Crystal record: Rb2TeBr3ClI2 (Cm)

Rb2TeBr3ClI2 was built from Rb2TeBr4I2 (I4/m; itself a constructed crystal) by replacing 25% of the Br by Cl in an ordered pattern.

We optimised the atoms and lattice with plane-wave r2SCAN in VASP, keeping the symmetry. For comparison we relaxed it with the hybrid HSE06 (VASP) and PBEsol (GPAW).

Computing times, on virtual CPUs of a shared Intel Xeon server
Method | k-points | One run
r2SCAN (VASP) | 5×5×5 | not given
PBEsol (GPAW) | 5×5×5 | 4.5 min on 2 CPUs
LAK (VASP) | 5×5×5 | not given
HSE06 (VASP) | 2×2×2 | not given
One run is the wall time to compute the 9-atom cell from scratch, at fixed geometry with those k-points, plus any analysis of its bands, orbitals and charges, which differs between methods. Semilocal runs correct the energies, forces and stresses of HSE06 (VASP) for a coarse k-mesh, and a single run's time leaves them out.

Spin-orbit coupling is left out of the properties listed below, though the crystal holds I and Te. The formation energy's elemental references include the Br2 molecule and the I2 molecule. The HSE06 k-mesh is coarse, which can put its gap about 0.05 eV off.

The crystal is monoclinic, Cm (No. 8), with a = 10.845 Å, b = 11.454 Å, c = 7.747 Å, β = 134.1°. Its sites are Cl 2a (0.8241, 0, 0.112); Br 2a (0.1919, 0, 0.898), 2a (0.2914, 0, 0.482), 2a (0.7072, 0, 0.526); Rb 4b (0.4941, 0.2587, 0.490); Te 2a (0.9999, 0, 0.004); I 4b (0.4987, 0.2422, 0.999).

Band gap (eV): r2SCAN gives 1.99, HSE06 gives 2.52, PBEsol gives 1.69
Formation energy (eV/atom): r2SCAN gives −1.248, HSE06 gives −1.103, PBEsol gives −1.162
Volume per atom (Å³): r2SCAN gives 38.38, HSE06 gives 40.08, PBEsol gives 36.47
Bulk modulus (GPa): r2SCAN gives 10, PBEsol gives 11
Harmonic-mean hole mass (m_e): r2SCAN gives 1.15, HSE06 gives 1.21, PBEsol gives 1.05
Shear modulus (GPa): r2SCAN gives 5, PBEsol gives 5

In r2SCAN the gap is indirect; the valence edge is mainly I p and Br p; the conduction edge is mainly Te p and I p.

At 0 K, PBEsol finds no imaginary vibration at the zone centre.